Relaxed point defects in Ag4TeSO4 (P213)

Each is one defect in a periodic cell, named by the atoms that it adds and removes. Nearby atoms may have rearranged, and its site needn't be the most stable one. Unless it was free, the lattice is the bulk crystal's, which may come from another functional.

One interstitial S atom (Ag32O32S9Te8, charge +4), loosely relaxed in r2SCAN:
81
Lattice="8.7415 8.7415 0 8.7415 0 -8.7415 0 8.7415 -8.7415" pbc="T T T"
S 9.193 9.22 -17
O 14.936 15.483 -15.449
O 11.138 11.123 -15.104
O 12.779 12.929 -15.085
Ag 8.834 9.819 -14.766
Te 10.148 7.296 -14.484
S 11.983 11.977 -14.258
Ag 14.897 13.271 -13.946
Ag 7.639 6.994 -13.469
O 12.939 11.162 -13.455
O 11.158 12.779 -13.311
Ag 12.296 14.9 -12.988
O 6.747 9.125 -12.9
Ag 8.872 13.114 -12.94
O 8.556 10.704 -12.83
Ag 10.618 8.673 -12.15
S 7.614 9.884 -11.961
Te 5.931 5.955 -11.58
O 15.481 10.847 -11.283
Ag 13.252 12.327 -11.315
O 8.435 8.943 -11.169
O 6.839 10.777 -11.11
O 9.047 4.631 -10.765
O 10.725 6.398 -10.683
O 10.847 14.897 -10.739
O 9.18 13.145 -10.564
Ag 4.046 7.663 -10.497
Ag 12.975 7.904 -10.534
Te 2.967 10.152 -10.164
Te 11.645 10.325 -10.228
S 9.851 5.537 -9.899
Ag 6.973 4.112 -9.802
S 10.034 14.11 -9.813
Ag 6.976 12.951 -9.563
O 10.689 4.642 -9.006
O 8.935 6.314 -9.035
Ag 14.103 10.506 -9.027
O 9.148 15.018 -9.014
Ag 8.654 8.678 -8.782
Ag 5.332 10.614 -8.829
O 10.86 13.364 -8.833
Ag 9.786 2.72 -8.666
Ag 4.43 4.335 -8.59
Ag 13.098 4.529 -8.637
O 6.296 8.411 -8.538
Ag 9.646 11.279 -8.492
O 4.598 6.692 -8.409
O 14.995 8.456 -8.419
O 13.138 6.896 -8.329
Ag 11.281 8.979 -7.841
Ag 2.685 8.77 -7.702
S 5.51 7.562 -7.617
S 14.116 7.658 -7.502
Te 7.277 2.973 -7.328
Te 7.25 11.603 -7.14
Ag 8.498 14.059 -7.001
Ag 8.642 5.318 -6.868
O 4.617 8.471 -6.792
O 6.361 6.782 -6.727
O 13.384 8.631 -6.657
O 11.202 11.214 -6.264
O 4.256 4.104 -6.22
Ag 9.05 9.683 -6.162
Te 10.298 7.249 -5.84
S 3.298 3.295 -5.406
Ag 6.314 4.613 -5.333
O 2.475 4.24 -4.592
O 4.092 2.446 -4.465
Ag 7.885 6.974 -4.494
Ag 0.108 4.442 -4.39
Ag 4.527 8.871 -4.399
Ag 4.393 0.079 -4.328
O 6.893 9.178 -4.295
Ag 3.388 6.311 -4.108
O 8.627 10.857 -4.091
Ag 10.514 8.506 -3.41
S 7.656 10.027 -3.337
Te 5.835 5.826 -2.888
Ag 4.638 3.359 -2.437
O 8.458 9.137 -2.439
Ag 7.426 7.363 -1.368

One interstitial S atom (Ag32O32S9Te8, charge -2), loosely relaxed in r2SCAN:
81
Lattice="8.7415 8.7415 0 8.7415 0 -8.7415 0 8.7415 -8.7415" pbc="T T T"
Ag 8.925 9.677 -15.15
O 11.259 10.967 -15.12
O 12.852 12.805 -15.095
O 14.342 15.885 -14.947
S 12.046 11.859 -14.273
Ag 14.976 13.136 -14.039
Ag 7.703 6.956 -13.674
O 13.019 11.08 -13.435
O 11.192 12.646 -13.358
Ag 8.815 13.002 -13.159
O 6.746 9.115 -13.072
Ag 12.488 14.917 -13.025
Ag 8.76 4.396 -12.871
O 8.637 10.617 -12.931
Ag 10.616 8.688 -12.406
S 7.621 9.859 -12.141
Te 6.15 5.879 -11.652
O 6.794 10.791 -11.361
O 8.348 8.917 -11.26
Ag 13.32 12.269 -11.341
O 15.55 10.836 -11.089
O 9.443 13.074 -10.866
O 10.739 6.335 -10.778
O 11.646 14.103 -10.688
Ag 4.232 7.727 -10.584
Ag 12.795 7.927 -10.586
O 9.261 4.424 -10.502
Te 11.5 10.328 -10.236
O 9.699 15.389 -10.205
S 10.277 14.039 -10.124
S 10.028 5.508 -9.801
Ag 7.297 12.245 -9.7
Ag 6.943 4.247 -9.605
Ag 13.997 10.548 -9.096
O 9.048 6.343 -9.044
Ag 9.383 2.313 -8.908
O 6.12 8.265 -8.854
O 10.948 4.855 -8.846
Ag 8.382 8.823 -8.838
O 10.398 13.591 -8.718
S 6.877 14.4 -8.687
Ag 13.269 4.933 -8.621
Ag 5.046 10.781 -8.647
Ag 13.007 13.073 -8.628
Ag 8.435 16.514 -8.498
O 4.402 6.685 -8.35
Ag 9.667 11.304 -8.318
O 12.864 7.35 -8.124
O 14.912 8.641 -8.057
Ag 2.417 8.884 -8.042
Ag 10.965 8.85 -7.901
S 5.418 7.579 -7.736
Te 7.158 2.901 -7.246
S 13.831 8.057 -7.226
Ag 8.512 5.267 -6.989
Te 7.264 11.075 -6.957
O 6.367 6.829 -6.914
O 4.704 8.598 -6.924
Ag 8.484 13.772 -6.908
O 13.097 9.17 -6.578
O 3.899 4.346 -6.31
O 11.015 11.279 -6.191
Te 1.414 7.215 -6.059
Ag 8.985 9.309 -5.96
Te 10.324 7.005 -5.772
S 3.151 3.406 -5.417
Ag 6.137 4.698 -5.347
O 4.155 2.64 -4.64
O 2.363 4.237 -4.46
Ag 7.893 6.893 -4.487
Ag 4.65 8.777 -4.484
Ag 3.464 6.351 -4.396
Ag 4.22 0.305 -4.236
O 6.981 9.12 -4.039
O 8.752 10.738 -3.795
Ag 10.441 8.164 -3.226
S 7.74 9.948 -3.058
Te 5.752 6.056 -2.966
Ag 4.657 3.586 -2.399
O 8.428 9.057 -2.098
Te 2.943 1.489 -1.617

One interstitial S atom (Ag32O32S9Te8, charge +1, atomic moments summing to 0.8 μB), loosely relaxed in r2SCAN:
81
Lattice="8.7415 8.7415 0 8.7415 0 -8.7415 0 8.7415 -8.7415" pbc="T T T"
O 15.013 15.41 -15.574
O 11.24 11.329 -15.116
Ag 9.072 9.692 -15
O 12.722 13.234 -14.761
S 11.999 12.082 -14.121
Ag 14.936 13.481 -13.824
O 13.036 11.232 -13.464
Ag 8.027 6.946 -13.18
O 11.125 12.651 -13.064
Ag 8.817 13.084 -13.069
Ag 4.553 8.874 -12.964
O 6.947 9.133 -13.028
Ag 12.364 14.97 -13.01
O 8.786 10.691 -12.819
Ag 10.643 8.562 -12.208
S 7.777 9.909 -12.068
Te 5.947 6.062 -11.438
O 6.928 10.819 -11.281
Ag 13.402 12.321 -11.305
O 8.476 8.948 -11.173
O 15.47 10.689 -11.201
O 10.635 6.339 -10.782
O 10.562 14.968 -10.751
O 9.086 4.452 -10.692
Ag 13.015 7.967 -10.632
O 8.927 13.212 -10.616
Ag 3.713 7.562 -10.483
Te 11.622 10.336 -10.26
Ag 5.235 9.785 -10.062
S 9.822 5.493 -9.915
S 9.745 14.184 -9.826
Ag 6.951 12.776 -9.659
Ag 6.917 4.187 -9.544
O 8.808 6.291 -9.17
O 8.819 15.052 -9.052
Ag 14.034 10.563 -8.974
O 10.669 4.78 -8.912
O 10.591 13.425 -8.87
Ag 8.721 8.624 -8.783
Ag 4.253 4.405 -8.651
O 6.39 8.216 -8.677
Ag 12.946 4.715 -8.554
Ag 9.57 2.645 -8.525
O 15.087 8.435 -8.501
Ag 9.689 11.24 -8.455
O 13.169 6.986 -8.39
O 4.482 6.764 -8.336
S 5.499 11.469 -8.182
Ag 2.651 9.098 -7.965
Ag 11.358 8.897 -7.883
S 5.507 7.601 -7.647
S 14.229 7.665 -7.564
Te 7.149 2.793 -7.135
Ag 8.419 5.22 -6.986
O 4.793 8.682 -6.916
Te 7.496 11.691 -6.793
Ag 8.533 14.239 -6.84
O 6.305 6.788 -6.727
O 13.53 8.595 -6.647
O 3.981 4.24 -6.3
O 11.093 11.166 -6.272
Ag 9.056 9.478 -6.122
Te 10.302 7.048 -6.01
Te 1.668 7.316 -5.93
S 3.229 3.27 -5.456
Ag 6.15 4.581 -5.209
O 4.214 2.455 -4.699
Ag 7.846 6.95 -4.642
Ag 4.425 8.855 -4.576
O 2.425 4.058 -4.47
Ag 0.082 4.254 -4.286
O 6.774 9.125 -4.335
Ag 3.556 6.211 -4.175
O 8.62 10.628 -3.989
Ag 10.492 8.464 -3.662
S 7.57 9.825 -3.284
Te 5.928 5.932 -2.81
Ag 4.376 3.624 -2.482
O 8.251 8.79 -2.466
Te 2.586 1.523 -1.72
Ag 8.723 8.724 -0.138

One interstitial S atom (Ag32O32S9Te8, charge +3, atomic moments summing to 0.8 μB), loosely relaxed in r2SCAN:
81
Lattice="8.7415 8.7415 0 8.7415 0 -8.7415 0 8.7415 -8.7415" pbc="T T T"
S 9.091 9.175 -16.992
O 14.941 15.494 -15.453
O 11.148 11.127 -15.099
O 12.773 12.944 -15.076
Ag 8.886 9.848 -14.735
S 11.992 11.98 -14.251
Ag 14.91 13.299 -13.956
Ag 7.702 7.021 -13.467
O 12.957 11.164 -13.462
O 11.164 12.766 -13.293
Ag 4.429 8.807 -13.077
Ag 8.871 13.124 -12.961
Ag 12.297 14.898 -12.981
O 6.778 9.148 -12.902
O 8.588 10.726 -12.772
Ag 10.612 8.634 -12.178
S 7.633 9.894 -11.943
Te 5.949 5.964 -11.593
O 15.502 10.852 -11.293
Ag 13.268 12.331 -11.313
O 8.436 8.934 -11.152
O 6.845 10.771 -11.086
O 9.057 4.626 -10.761
O 10.743 6.382 -10.665
O 10.859 14.905 -10.737
O 9.195 13.145 -10.58
Ag 4.09 7.704 -10.522
Ag 12.965 7.914 -10.53
Te 11.612 10.322 -10.259
Te 2.97 10.173 -10.148
S 9.855 5.528 -9.885
Ag 6.98 4.151 -9.765
S 10.047 14.105 -9.822
Ag 6.986 12.963 -9.546
Ag 14.087 10.512 -9.095
O 10.665 4.643 -8.971
O 8.928 6.325 -9.046
O 9.155 15.001 -9.016
Ag 5.358 10.617 -8.867
Ag 8.649 8.683 -8.783
O 10.871 13.356 -8.844
Ag 9.717 2.701 -8.609
Ag 4.438 4.335 -8.575
Ag 13.079 4.503 -8.644
O 6.284 8.41 -8.537
Ag 9.641 11.285 -8.487
O 4.568 6.709 -8.42
O 14.95 8.451 -8.44
O 13.124 6.868 -8.318
Ag 11.276 8.978 -7.857
Ag 2.602 8.775 -7.726
S 5.467 7.584 -7.622
S 14.099 7.648 -7.506
Te 7.195 2.959 -7.308
Te 7.241 11.594 -7.131
Ag 8.506 14.046 -6.992
Ag 8.584 5.321 -6.886
O 4.567 8.513 -6.832
O 6.3 6.813 -6.706
O 13.363 8.618 -6.662
O 11.215 11.189 -6.261
O 4.219 4.133 -6.213
Ag 9.038 9.663 -6.175
Te 1.49 7.206 -5.753
Te 10.287 7.233 -5.848
S 3.307 3.271 -5.398
Ag 6.293 4.638 -5.31
O 4.154 2.426 -4.503
O 2.482 4.164 -4.536
Ag 7.885 6.982 -4.498
Ag 0.121 4.457 -4.379
Ag 4.52 8.857 -4.415
O 6.885 9.195 -4.321
Ag 3.428 6.264 -4.075
O 8.632 10.863 -4.117
Ag 10.555 8.529 -3.424
S 7.662 10.033 -3.363
Te 5.863 5.84 -2.854
Ag 4.657 3.368 -2.453
O 8.469 9.128 -2.488
Ag 7.463 7.4 -1.34

One interstitial S atom (Ag32O32S9Te8, charge -1, atomic moments summing to 0.7 μB), loosely relaxed in r2SCAN:
81
Lattice="8.7415 8.7415 0 8.7415 0 -8.7415 0 8.7415 -8.7415" pbc="T T T"
Ag 8.929 9.683 -15.143
O 11.245 10.986 -15.106
O 12.86 12.809 -15.087
O 14.402 15.849 -14.975
S 12.04 11.874 -14.263
Ag 14.95 13.191 -13.974
Ag 7.741 6.959 -13.593
O 13 11.091 -13.414
O 11.192 12.682 -13.356
Ag 8.821 13.006 -13.165
O 6.743 9.103 -13.078
Ag 12.45 14.922 -13.003
O 8.622 10.621 -12.92
Ag 8.76 4.403 -12.834
Ag 10.602 8.7 -12.384
S 7.61 9.849 -12.142
Te 6.118 5.913 -11.609
O 6.766 10.768 -11.36
O 8.338 8.91 -11.259
Ag 13.317 12.284 -11.332
O 15.535 10.836 -11.152
O 9.401 13.087 -10.855
O 10.718 6.332 -10.778
Ag 4.221 7.763 -10.574
Ag 12.802 7.918 -10.58
O 11.607 14.1 -10.649
O 9.243 4.419 -10.496
Te 11.514 10.322 -10.236
O 9.664 15.395 -10.175
S 10.238 14.04 -10.096
S 10.009 5.506 -9.799
Ag 7.312 12.159 -9.717
Ag 6.936 4.231 -9.606
Ag 14.013 10.547 -9.088
O 9.025 6.34 -9.045
Ag 9.366 2.31 -8.909
O 10.927 4.856 -8.841
O 6.145 8.318 -8.815
Ag 8.427 8.767 -8.839
Ag 5.012 10.755 -8.651
O 10.336 13.579 -8.693
S 6.886 14.262 -8.665
Ag 4.27 4.359 -8.627
Ag 13.232 4.881 -8.618
Ag 8.447 16.494 -8.489
O 4.422 6.726 -8.344
Ag 9.687 11.265 -8.323
O 12.909 7.296 -8.141
O 14.969 8.558 -8.127
Ag 2.429 8.912 -8.029
Ag 11.017 8.807 -7.923
S 5.434 7.612 -7.713
S 13.888 8.009 -7.261
Te 7.155 2.887 -7.244
Ag 8.515 5.256 -6.993
Te 7.231 11.219 -6.978
O 6.377 6.855 -6.89
O 4.717 8.628 -6.895
Ag 8.527 13.799 -6.857
O 13.178 9.145 -6.634
O 3.916 4.353 -6.307
O 11.038 11.28 -6.22
Te 1.439 7.234 -6.041
Ag 9.05 9.441 -5.996
Te 10.304 7.047 -5.788
S 3.166 3.402 -5.429
Ag 6.147 4.7 -5.351
O 4.163 2.625 -4.654
O 2.366 4.22 -4.47
Ag 7.883 6.904 -4.504
Ag 4.634 8.779 -4.468
Ag 4.226 0.282 -4.275
Ag 3.45 6.338 -4.346
O 6.978 9.134 -4.124
O 8.742 10.746 -3.858
Ag 10.439 8.161 -3.226
S 7.727 9.952 -3.121
Te 5.76 6.038 -2.946
Ag 4.615 3.583 -2.426
O 8.411 9.056 -2.165
Te 2.913 1.501 -1.623

One interstitial O atom (Ag32O33S8Te8, charge +2), loosely relaxed in r2SCAN:
81
Lattice="8.7415 8.7415 0 8.7415 0 -8.7415 0 8.7415 -8.7415" pbc="T T T"
Ag 13.037 13.127 -17.355
O 15.132 15.541 -15.558
O 11.097 11.101 -14.978
O 12.75 12.902 -15.043
Ag 8.829 9.496 -14.863
S 11.98 11.948 -14.184
Ag 14.915 13.265 -13.965
O 12.974 11.136 -13.422
Ag 7.783 6.905 -13.342
O 11.2 12.761 -13.205
Ag 8.832 13.048 -13.053
O 6.847 9.116 -13.01
Ag 12.3 14.877 -12.977
O 8.678 10.669 -12.77
Ag 10.599 8.549 -12.216
S 7.666 9.877 -12.012
Te 5.955 5.86 -11.561
Ag 13.329 12.223 -11.278
O 8.383 8.891 -11.16
O 6.817 10.767 -11.219
O 15.595 10.776 -11.15
O 9.08 4.433 -10.651
O 10.747 6.213 -10.682
Ag 4.168 7.814 -10.665
O 9.081 13.377 -10.687
O 10.708 15.196 -10.652
Ag 12.816 7.917 -10.47
Te 11.5 10.355 -10.282
S 9.872 5.4 -9.838
S 9.865 14.316 -9.84
Ag 6.924 4.117 -9.547
Ag 6.968 13.093 -9.518
Ag 5.475 10.622 -9.199
O 8.915 6.257 -9.078
O 2.482 10.328 -9.022
Ag 13.922 10.585 -8.952
O 8.883 15.113 -9.039
O 10.666 4.604 -8.851
O 10.681 13.518 -8.887
Ag 8.671 8.662 -8.821
Ag 17.36 8.666 -8.761
Ag 4.287 4.515 -8.661
O 15.023 8.428 -8.631
O 6.217 8.502 -8.626
O 4.377 6.943 -8.485
Ag 9.592 11.358 -8.471
O 13.289 6.769 -8.407
Ag 9.46 2.592 -8.26
Ag 11.314 8.999 -7.892
S 5.387 7.701 -7.676
S 14.247 7.618 -7.646
Ag 2.417 8.773 -7.568
Te 7.159 11.532 -7.176
Te 7.062 2.811 -7.085
Ag 8.472 5.217 -6.953
O 6.229 6.801 -6.897
Ag 8.523 13.916 -6.94
O 4.629 8.64 -6.796
O 13.461 8.571 -6.81
O 4.054 4.258 -6.263
O 11.174 11.184 -6.32
Ag 9.013 9.589 -6.174
Te 10.339 7.13 -6.033
Te 1.513 7.052 -5.776
S 3.284 3.264 -5.462
Ag 6.176 4.719 -5.189
O 4.27 2.419 -4.712
Ag 7.947 6.985 -4.691
O 2.477 4.009 -4.45
Ag 13.239 8.755 -4.523
Ag 4.545 8.806 -4.368
Ag 0.09 4.33 -4.266
O 6.917 9.088 -4.152
O 8.658 10.738 -4.058
Ag 3.57 6.169 -4.048
Ag 10.522 8.406 -3.602
S 7.723 9.93 -3.222
Te 6.056 6.158 -2.79
Ag 4.735 3.797 -2.595
O 8.553 9.036 -2.364
Te 3.17 1.621 -2.092

One interstitial O atom (Ag32O33S8Te8, charge +4), loosely relaxed in r2SCAN:
81
Lattice="8.7415 8.7415 0 8.7415 0 -8.7415 0 8.7415 -8.7415" pbc="T T T"
Ag 13.086 13.146 -17.391
O 15.116 15.378 -15.536
O 11.17 11.199 -15.096
O 12.846 12.976 -15.031
Ag 8.951 9.688 -14.905
S 12.013 12.009 -14.223
Ag 14.912 13.294 -13.939
O 12.968 11.155 -13.448
Ag 7.899 6.975 -13.282
O 11.205 12.81 -13.266
Ag 8.843 13.075 -13.091
Ag 12.296 14.966 -12.954
O 6.809 9.083 -12.859
O 8.548 10.746 -12.718
Ag 10.486 8.499 -12.141
S 7.618 9.909 -11.918
Te 5.945 5.953 -11.561
Ag 13.386 12.232 -11.336
O 15.552 10.737 -11.173
O 8.433 8.975 -11.078
O 6.756 10.736 -11.061
O 9.042 4.529 -10.697
O 10.682 6.331 -10.712
O 9.053 13.411 -10.733
O 10.772 15.128 -10.743
Ag 4.154 7.872 -10.554
Ag 12.881 7.79 -10.517
Te 11.682 10.251 -10.304
S 9.848 5.473 -9.867
S 9.923 14.292 -9.899
Ag 6.932 13.016 -9.848
Ag 6.944 4.165 -9.65
O 8.905 6.294 -9.049
Ag 5.239 10.528 -8.992
O 10.75 13.416 -9.011
O 9.046 15.134 -9.03
O 10.689 4.665 -8.934
Ag 14.05 10.512 -8.948
Ag 8.673 8.698 -8.794
Ag 4.345 4.48 -8.724
Ag 9.801 11.297 -8.687
Ag 9.659 2.583 -8.552
O 6.333 8.436 -8.584
O 13.344 6.7 -8.465
O 15.111 8.341 -8.544
O 4.519 6.854 -8.394
O 7.986 12.4 -7.958
Ag 11.345 8.907 -7.891
Ag 2.588 9.03 -7.877
S 14.282 7.518 -7.625
S 5.502 7.648 -7.612
Te 7.205 2.828 -7.229
Ag 8.554 5.237 -6.968
Te 6.851 11.226 -6.891
Ag 8.675 14.243 -6.916
O 6.342 6.788 -6.785
O 13.462 8.434 -6.786
O 4.753 8.642 -6.773
O 4.015 4.176 -6.377
O 11.04 11.173 -6.393
Ag 8.952 9.591 -6.189
Te 10.302 7.187 -5.943
Te 1.604 7.325 -5.87
S 3.17 3.267 -5.559
Ag 6.17 4.516 -5.277
O 4.073 2.436 -4.711
Ag 7.831 6.96 -4.712
O 2.335 4.116 -4.638
Ag 4.464 0.119 -4.459
Ag 4.394 8.738 -4.426
Ag 8.782 13.032 -4.349
O 6.776 9.082 -4.221
Ag 3.431 6.101 -4.101
O 8.564 10.697 -4.127
Ag 10.566 8.511 -3.521
S 7.626 9.875 -3.281
Te 5.92 5.964 -2.938
Ag 4.518 3.574 -2.613
O 8.45 8.937 -2.471
Te 2.84 1.563 -1.595
Ag 8.676 8.745 -0.103

One interstitial O atom (Ag32O33S8Te8, charge -2), loosely relaxed in r2SCAN:
81
Lattice="8.7415 8.7415 0 8.7415 0 -8.7415 0 8.7415 -8.7415" pbc="T T T"
Ag 17.287 17.225 -17.306
O 14.793 15.423 -15.616
O 8.855 7.246 -15.198
O 11.22 11.256 -15.151
O 12.764 13.122 -15.028
Ag 9.109 9.778 -14.915
S 12.03 12.076 -14.259
Ag 14.936 13.247 -13.863
O 13.036 11.254 -13.525
Ag 7.687 6.849 -13.332
O 11.182 12.765 -13.244
O 6.766 9.126 -13.035
Ag 8.789 13.045 -13.015
Ag 12.259 14.952 -12.914
O 8.603 10.67 -12.778
Ag 10.656 8.703 -12.371
S 7.626 9.812 -12.041
Te 5.899 5.951 -11.487
O 8.406 8.78 -11.304
Ag 13.273 12.277 -11.288
O 15.493 10.719 -11.187
O 6.831 10.624 -11.122
O 9.042 4.412 -10.664
O 10.6 6.285 -10.713
Ag 12.99 8.033 -10.666
O 9.212 13.049 -10.665
O 10.685 14.986 -10.733
Ag 4.097 7.897 -10.567
Te 11.489 10.358 -10.259
S 9.789 5.423 -9.857
S 9.815 14.168 -9.886
Ag 6.841 4.174 -9.555
Ag 6.924 12.858 -9.555
O 8.702 14.963 -9.33
O 8.789 6.239 -9.108
Ag 5.172 10.583 -8.953
Ag 13.936 10.604 -8.952
O 10.617 4.689 -8.868
O 6.362 8.316 -8.863
Ag 8.694 8.647 -8.93
O 10.586 13.573 -8.762
Ag 9.431 2.41 -8.714
Ag 4.217 4.498 -8.66
Ag 13.002 4.502 -8.701
O 14.883 8.331 -8.675
O 12.97 6.899 -8.456
Ag 9.534 11.316 -8.486
O 4.51 6.879 -8.369
Ag 2.526 9.043 -7.985
Ag 11.218 8.965 -7.89
S 5.605 7.675 -7.759
S 14.03 7.613 -7.684
Te 7.145 2.803 -7.173
Te 7.113 11.476 -7.139
Ag 8.267 13.923 -6.985
Ag 8.511 5.195 -6.916
O 6.461 6.822 -6.936
O 5.015 8.765 -6.946
O 13.368 8.642 -6.831
O 11.21 11.153 -6.359
O 4.012 4.289 -6.29
Ag 8.908 9.554 -6.22
Te 10.277 7.167 -5.946
Te 2.101 7.275 -5.949
S 3.293 3.256 -5.497
Ag 6.176 4.626 -5.235
O 4.325 2.451 -4.782
Ag 7.857 6.915 -4.62
Ag 4.491 8.729 -4.646
Ag 4.387 0.102 -4.451
O 2.461 3.933 -4.47
Ag 0.131 4.328 -4.357
O 6.817 9.071 -4.228
O 8.611 10.663 -4.015
Ag 3.469 6.086 -3.813
Ag 10.497 8.47 -3.484
S 7.625 9.856 -3.242
Te 6.005 5.921 -2.76
Ag 4.691 3.484 -2.569
O 8.369 8.905 -2.379
Te 2.818 1.6 -1.644

One interstitial O atom (Ag32O33S8Te8, charge +1, atomic moments summing to 0.8 μB), loosely relaxed in r2SCAN:
81
Lattice="8.7415 8.7415 0 8.7415 0 -8.7415 0 8.7415 -8.7415" pbc="T T T"
Ag 13.04 13.123 -17.37
O 15.114 15.542 -15.553
O 11.119 11.101 -14.988
O 12.748 12.921 -15.035
Ag 8.819 9.476 -14.872
S 11.989 11.952 -14.186
Ag 14.919 13.278 -13.96
O 12.987 11.144 -13.426
Ag 7.794 6.919 -13.335
O 11.199 12.75 -13.201
Ag 8.832 13.048 -13.066
O 6.843 9.131 -13.001
Ag 12.307 14.877 -12.958
O 8.691 10.664 -12.765
Ag 10.586 8.53 -12.214
S 7.671 9.885 -12.008
Te 5.97 5.861 -11.542
Ag 13.336 12.228 -11.277
O 8.375 8.896 -11.15
O 6.831 10.785 -11.216
O 15.599 10.768 -11.139
O 9.102 4.446 -10.652
O 10.742 6.248 -10.7
Ag 4.218 7.846 -10.653
O 9.098 13.36 -10.694
O 10.71 15.192 -10.647
Ag 12.838 7.927 -10.49
Te 11.501 10.349 -10.292
S 9.884 5.425 -9.845
S 9.868 14.304 -9.84
Ag 6.952 4.096 -9.529
Ag 6.97 13.072 -9.513
Ag 5.446 10.606 -9.197
O 8.916 6.276 -9.092
O 2.392 10.314 -9.052
O 8.879 15.093 -9.043
O 10.693 4.652 -8.86
Ag 13.917 10.584 -8.947
O 10.688 13.508 -8.889
Ag 8.677 8.66 -8.804
Ag 17.348 8.689 -8.781
Ag 4.302 4.516 -8.665
O 15.001 8.415 -8.636
O 6.255 8.47 -8.63
O 4.403 6.933 -8.472
Ag 9.583 11.348 -8.492
O 13.261 6.768 -8.392
Ag 9.423 2.647 -8.212
Ag 11.31 9.004 -7.888
S 5.418 7.69 -7.669
S 14.227 7.615 -7.642
Ag 2.409 8.769 -7.566
Te 7.149 11.525 -7.178
Te 7.027 2.797 -7.05
Ag 8.44 5.21 -6.969
O 6.253 6.782 -6.886
Ag 8.505 13.919 -6.932
O 4.681 8.642 -6.797
O 13.449 8.575 -6.806
O 4.021 4.285 -6.277
O 11.171 11.183 -6.323
Ag 9.016 9.589 -6.164
Te 10.333 7.115 -6.038
Te 1.525 7.036 -5.781
S 3.282 3.27 -5.472
Ag 6.159 4.721 -5.166
O 4.294 2.432 -4.75
Ag 7.942 6.982 -4.69
Ag 13.221 8.772 -4.512
O 2.481 3.993 -4.442
Ag 4.519 8.802 -4.394
Ag 0.099 4.346 -4.269
O 6.898 9.104 -4.164
O 8.653 10.739 -4.053
Ag 3.583 6.162 -4.047
Ag 10.524 8.378 -3.593
S 7.716 9.927 -3.229
Te 6.062 6.15 -2.774
Ag 4.769 3.774 -2.606
O 8.538 9.013 -2.383
Te 3.141 1.624 -2.1

One interstitial O atom (Ag32O33S8Te8, charge +3, atomic moments summing to 0.8 μB), loosely relaxed in r2SCAN:
81
Lattice="8.7415 8.7415 0 8.7415 0 -8.7415 0 8.7415 -8.7415" pbc="T T T"
O 15.112 15.394 -15.541
O 11.15 11.191 -15.098
O 12.795 12.994 -15.045
Ag 8.956 9.676 -14.899
S 11.999 12.007 -14.236
Ag 14.9 13.318 -13.933
O 12.979 11.157 -13.487
Ag 7.89 6.984 -13.301
O 11.196 12.78 -13.252
Ag 8.836 13.076 -13.091
O 6.809 9.096 -12.861
Ag 12.301 14.937 -12.92
O 8.56 10.744 -12.711
Ag 10.496 8.502 -12.155
S 7.624 9.911 -11.915
Te 5.96 5.965 -11.542
Ag 13.403 12.252 -11.336
O 15.552 10.736 -11.183
O 8.433 8.968 -11.079
O 6.768 10.739 -11.056
O 10.765 15.118 -10.75
O 9.066 4.534 -10.693
O 10.693 6.345 -10.707
O 9.063 13.382 -10.737
Ag 4.151 7.891 -10.557
Ag 12.889 7.798 -10.529
Te 11.678 10.253 -10.312
S 9.856 5.489 -9.863
S 9.919 14.277 -9.906
Ag 6.92 13.025 -9.823
Ag 6.963 4.151 -9.626
O 8.901 6.308 -9.059
O 9.028 15.114 -9.05
Ag 5.225 10.528 -8.989
Ag 14.055 10.523 -8.961
O 10.752 13.417 -9.011
O 10.69 4.694 -8.915
Ag 8.67 8.709 -8.789
Ag 13.065 4.403 -8.664
Ag 4.361 4.472 -8.704
Ag 9.815 11.297 -8.682
O 15.112 8.347 -8.555
O 6.34 8.405 -8.604
Ag 9.626 2.592 -8.548
O 13.339 6.714 -8.463
O 4.503 6.856 -8.391
Ag 11.335 8.9 -7.902
Ag 2.592 9.04 -7.88
O 7.996 12.378 -7.948
S 14.279 7.531 -7.633
S 5.505 7.641 -7.624
Te 7.196 2.817 -7.203
Ag 8.556 5.231 -6.965
Te 6.84 11.228 -6.873
Ag 8.664 14.242 -6.905
O 6.335 6.775 -6.791
O 13.465 8.454 -6.796
O 4.774 8.649 -6.787
O 4.003 4.186 -6.367
O 11.042 11.172 -6.386
Ag 8.947 9.58 -6.18
Te 10.32 7.181 -5.938
Te 1.608 7.32 -5.885
S 3.17 3.266 -5.547
Ag 6.165 4.533 -5.28
O 4.085 2.431 -4.718
Ag 7.843 6.964 -4.712
O 2.342 4.102 -4.616
Ag 4.467 0.094 -4.461
Ag 4.39 8.76 -4.434
Ag 0.036 4.306 -4.322
O 6.775 9.091 -4.238
Ag 3.448 6.126 -4.126
O 8.582 10.683 -4.113
Ag 10.569 8.509 -3.522
S 7.626 9.867 -3.284
Te 5.919 5.953 -2.939
Ag 4.548 3.544 -2.612
O 8.421 8.912 -2.472
Te 2.816 1.576 -1.594
Ag 8.691 8.731 -0.094
